Relaxed structures from a DFT study of the Σ3 (110) twist grain boundary in bcc Nb

They can include metastable forms and reference structures, such as a clean host or a free molecule. Learned potentials proposed many of the starting structures, and made any amorphous part.

One form of the boundary (Nb33), relaxed in r2SCAN:
{"group": "P-1", "cell": {"a": 2.861, "b": 8.092, "c": 26.082, "alpha": 81.15, "beta": 89.98, "gamma": 90.0}, "sites": [["Nb", "1e", 0.5, 0.5, 0], ["Nb", "2i", 0.0035, 0.1369, 0.7241], ["Nb", "2i", 0.0041, 0.6808, 0.6362], ["Nb", "2i", 0.0047, 0.2267, 0.5448], ["Nb", "2i", 0.1684, 0.8338, 0.9999], ["Nb", "2i", 0.1726, 0.2894, 0.0902], ["Nb", "2i", 0.1749, 0.3789, 0.9098], ["Nb", "2i", 0.2053, 0.7425, 0.1816], ["Nb", "2i", 0.21, 0.9229, 0.8182], ["Nb", "2i", 0.288, 0.1972, 0.2729], ["Nb", "2i", 0.2949, 0.468, 0.7271], ["Nb", "2i", 0.3229, 0.6527, 0.3648], ["Nb", "2i", 0.3256, 0.1079, 0.4542], ["Nb", "2i", 0.3316, 0.0154, 0.6352], ["Nb", "2i", 0.335, 0.5602, 0.5458], ["Nb", "2i", 0.4977, 0.4112, 0.179], ["Nb", "2i", 0.4987, 0.955, 0.0907]]}

One form of the boundary (Nb39), relaxed in r2SCAN:
39
Lattice="8.0917 0 -0.0084 0 2.8609 0.0006 -1.3118 -0.9741 30.4598" pbc="T T T"
Nb 1.342 0.488 0
Nb 4.046 1.43 0
Nb 6.718 2.38 -0.001
Nb 5.392 0.483 2.341
Nb 0.002 1.429 2.328
Nb 2.703 2.376 2.341
Nb 1.347 0.494 4.658
Nb 4.049 1.429 4.677
Nb 6.75 2.364 4.659
Nb 0.004 1.428 6.95
Nb 5.405 0.592 7.024
Nb 2.694 2.267 7.021
Nb 4.048 -0.01 9.446
Nb 1.357 0.833 9.372
Nb 6.739 2.021 9.373
Nb 0 -0.01 11.722
Nb 5.394 0.933 11.741
Nb 2.704 1.916 11.734
Nb 1.352 0.948 14.047
Nb 4.043 -0.014 14.068
Nb 6.748 1.905 14.057
Nb 0.001 -0.012 16.401
Nb 5.396 0.946 16.412
Nb 2.705 1.908 16.391
Nb 4.044 -0.023 18.725
Nb 1.354 0.96 18.717
Nb 6.748 1.904 18.736
Nb 2.7 1.903 21.013
Nb 0.009 -0.127 21.085
Nb 5.391 1.06 21.087
Nb 4.054 -0.373 23.437
Nb 1.343 1.302 23.435
Nb 6.745 0.465 23.509
Nb -0.002 -0.47 25.8
Nb 2.699 0.464 25.782
Nb 5.401 1.4 25.8
Nb 4.045 -0.483 28.118
Nb 6.747 0.464 28.131
Nb 1.357 1.411 28.117

The cleaved cell (Nb6), relaxed in r2SCAN:
6
Lattice="2.6972 0.9536 0 0 2.8609 0 0 0 27.0153" pbc="T T F"
Nb 1.352 1.909 7.764
Nb 0.003 0.002 10.009
Nb 1.352 1.909 12.342
Nb 0.003 0.002 14.673
Nb 1.352 1.909 17.006
Nb 0.003 0.002 19.252
